Relaxed crystal structures

Cu2HgIn2S5 (Cm), relaxed in r2SCANh:
{"group": "Cm", "cell": {"a": 20.672, "b": 3.966, "c": 5.582, "beta": 105.38}, "sites": [["Cu", "2a", 0, 0, 0], ["Cu", "2a", 0.1909, 0, 0.1944], ["Hg", "2a", 0.4041, 0, 0.4149], ["In", "2a", 0.5951, 0, 0.6052], ["In", "2a", 0.7923, 0, 0.8054], ["S", "2a", 0.0949, 0, 0.3351], ["S", "2a", 0.287, 0, 0.5283], ["S", "2a", 0.4999, 0, 0.7911], ["S", "2a", 0.6942, 0, 0.9786], ["S", "2a", 0.9003, 0, 0.1221]]}
